Relaxed surfaces of Rb2Se2O7 (C2/c)

Miller indices refer to the conventional cell with roughly a = 13.2 Å, b = 7.7 Å, c = 7.7 Å, beta = 92.0°. A slab's termination, or an adsorbate's site, needn't be the most stable one. Unless it was free, the lattice is the bulk crystal's, which may come from another functional.

A (100) slab (28 O, 8 Rb and 8 Se atoms), relaxed in r2SCAN:
44
Lattice="7.8077 0 0 0 7.8073 0 0 0 27.0047" pbc="T T F"
O 3.623 3.447 7.851
O 7.527 4.36 7.851
O 5.283 1.282 8.192
O 1.379 6.526 8.192
Rb 0.297 1.588 8.392
Rb 4.201 6.22 8.392
Se 4.145 2.259 8.807
Se 0.242 5.548 8.807
O 2.968 1.414 9.536
O 6.872 6.394 9.536
O 4.968 3.264 10.09
O 1.064 4.543 10.09
O 7.003 1.69 11.036
O 3.099 6.118 11.036
Se 5.747 2.573 11.562
Se 1.843 5.234 11.562
Rb 1.821 1.034 12.176
Rb 5.725 6.773 12.176
O 4.635 1.648 12.296
O 0.731 6.159 12.296
O 2.225 3.895 12.376
O 6.129 3.912 12.376
O 3.287 0.008 14.629
O 7.19 7.799 14.629
O 0.877 2.255 14.709
O 4.781 5.552 14.709
Rb 3.691 2.869 14.828
Rb 7.595 4.938 14.828
Se 7.573 1.331 15.443
Se 3.669 6.477 15.443
O 6.316 2.214 15.969
O 2.412 5.593 15.969
O 0.544 0.639 16.914
O 4.448 7.168 16.914
O 2.544 2.49 17.469
O 6.448 5.317 17.469
Se 1.366 1.644 18.198
Se 5.27 6.163 18.198
Rb 5.215 2.316 18.613
Rb 1.311 5.491 18.613
O 0.229 2.622 18.813
O 4.133 5.185 18.813
O 1.889 0.456 19.153
O 5.792 7.351 19.153

A (110) slab (28 O, 8 Rb and 8 Se atoms), relaxed in r2SCAN:
44
Lattice="7.6494 0 0 -0.4687 7.7937 0 0 0 31.42" pbc="T T F"
O 3.853 0.485 7.874
Se 3.966 0.702 9.45
O 5.53 1.695 9.544
O 2.87 1.677 10.15
Rb 2.351 4.455 10.174
O 3.75 7.15 10.334
O -0.146 3.08 10.652
Se 6.028 2.533 11.025
O 4.941 3.7 11.351
O 6.066 1.391 12.187
Rb 1.378 0.946 12.423
O 0.777 5.869 12.501
Rb 5.449 6.352 12.465
O 2.011 3.621 13.296
Se 0.903 4.745 13.664
O 3.049 7.578 14.057
O 7.136 4.2 14.219
Rb 4.487 2.526 14.346
O 7.446 0.072 14.687
O 4.239 5.336 14.921
O 1.516 5.572 15.159
Se 3.095 6.448 15.22
Se 7.432 0.626 16.2
O 1.362 1.502 16.261
O 6.289 1.739 16.499
O 3.082 7.003 16.733
Rb 6.04 4.549 17.074
O 3.391 2.875 17.201
O 7.01 7.29 17.363
Se 1.975 2.33 17.756
O 0.867 3.454 18.124
O 2.1 1.206 18.919
Rb 5.078 0.723 18.955
Rb 1.499 6.129 18.997
O 4.461 5.684 19.233
O 5.586 3.375 20.069
Se 4.499 4.541 20.395
O 3.024 3.995 20.768
O 6.309 7.718 21.086
Rb 0.527 2.62 21.246
O 0.008 5.398 21.27
O 4.997 5.38 21.876
Se 6.561 6.373 21.97
O 6.674 6.59 23.546

A (001) slab (28 O, 8 Rb and 8 Se atoms), relaxed in r2SCAN:
44
Lattice="7.6494 0 0 3.6652 6.7141 0 0 0 31.6366" pbc="T T F"
O 4.42 1.27 7.822
O 10.324 6.67 8.819
Rb 2.906 3.659 9.013
Se 5.239 0.693 9.085
O 5.618 2.319 9.865
O 8.328 2.473 10.086
O 7.984 6.615 10.156
Rb 5.182 6.452 10.872
Se 6.988 2.555 10.996
O 6.663 4.019 11.589
O 3.264 4.474 11.793
O 6.898 1.319 12.049
O 3.126 1.819 12.388
Se 3.117 3.333 12.94
Rb 8.361 6.159 12.959
O 5.414 5.972 13.668
O 4.629 3.33 13.925
O 9.563 3.68 13.973
Rb 7.788 1.457 14.807
Se 5.287 4.791 14.77
O 6.702 4.203 15.281
O 5.225 0.431 15.709
O 4.215 5.17 15.928
O 2.738 1.399 16.356
Rb 9.301 4.145 16.829
Se 4.153 0.811 16.867
O 7.526 1.922 17.663
O 4.811 2.271 17.711
O 7.691 6.344 17.969
Se 6.323 2.268 18.696
Rb 4.745 6.156 18.678
O 6.314 3.782 19.249
O 2.542 4.283 19.587
O 6.176 1.128 19.843
O 2.777 1.583 20.048
Se 2.452 3.047 20.641
Rb 7.923 5.864 20.765
O 5.121 5.701 21.48
O 8.761 3.129 21.55
O 3.822 3.283 21.772
Rb 6.534 1.943 22.624
Se 4.201 4.909 22.552
O 10.43 5.645 22.818
O 5.02 4.332 23.815
